Computed properties of HfZrRh6 (P4/mmm)

HfZrRh6 was built from HfNbRh6 (P4/mmm; itself a constructed crystal) by replacing Nb by Zr.

How was it computed?
The geometry is from r2SCAN (our DFT code, 500 eV cutoff) under symmetry constraints. Values from the hybrid HSE06 (our DFT code) follow a separate relaxation.

Computing times, on virtual CPUs of a shared AMD EPYC server
Method | k-points | One run
r2SCAN (our DFT code) | 6×6×9 | 51 s on 1 CPU
r2SCAN+SOC (our DFT code) | 6×6×9 | 84 s on 2 CPUs
HSE06 (our DFT code) | 5×5×7 | 48 s on 4 CPUs
HISS+SOC (our DFT code) | 5×5×7 | 1.9 min on 16 CPUs
One run is the wall time to compute the 8-atom cell from scratch, at fixed geometry with those k-points, plus any analysis of its bands, orbitals and charges, which differs between methods.

The resistivity is only the part that phonons cause in a perfect, ordered crystal, by the Boltzmann equation with harmonic phonons and no thermal expansion. In tests, half of 74 compounds measured 1.1 to 2 times r2SCAN's value, or 1.2 to 2.1 times PBEsol's, in part from their defects. A quarter measured more, carbides often several times as much, and a few about a third less than was computed. Spin-orbit coupling is left out, and can matter with Hf: in tests with Ta, W, Re, Ir and Pt, leaving it out put the resistivity 4 to 36% low. The mean over directions is the inverse of the mean conductivity, and is near a polycrystal's value. HSE06 tends to make a metal's bands too wide and its moments too large, so a GGA is often nearer to measurement.

Where are the atoms?
The crystal is tetragonal (P4/mmm). Its primitive cell in extended XYZ format, in Å:
8
Lattice="5.5448 0 0 0 5.5448 0 0 0 3.926" pbc="T T T"
Zr 2.772 2.772 0
Rh 0 2.772 0
Rh 2.772 0 0
Rh 1.378 1.378 1.963
Rh 4.167 4.167 1.963
Rh 4.167 1.378 1.963
Rh 1.378 4.167 1.963
Hf 0 0 0

What does the calculation predict?
Property | Method and value
Formation energy (eV/atom) | r2SCAN gives −0.764, HSE06 gives −0.911
Volume per atom (Å³) | r2SCAN gives 15.09, HSE06 gives 14.91
Resistivity from phonons at 300 K (mean over directions), in μΩ cm | r2SCAN gives 11.4

It has no band gap in r2SCAN, and the states at the Fermi level are mainly Rh d. It has none in HSE06 or HISS+SOC either. BLYP in the program VASP disagrees on the volume per atom, giving 16.16 Å³.

What is known of its stability?
At 0 K, r2SCAN finds no imaginary vibration in a supercell of 96 atoms.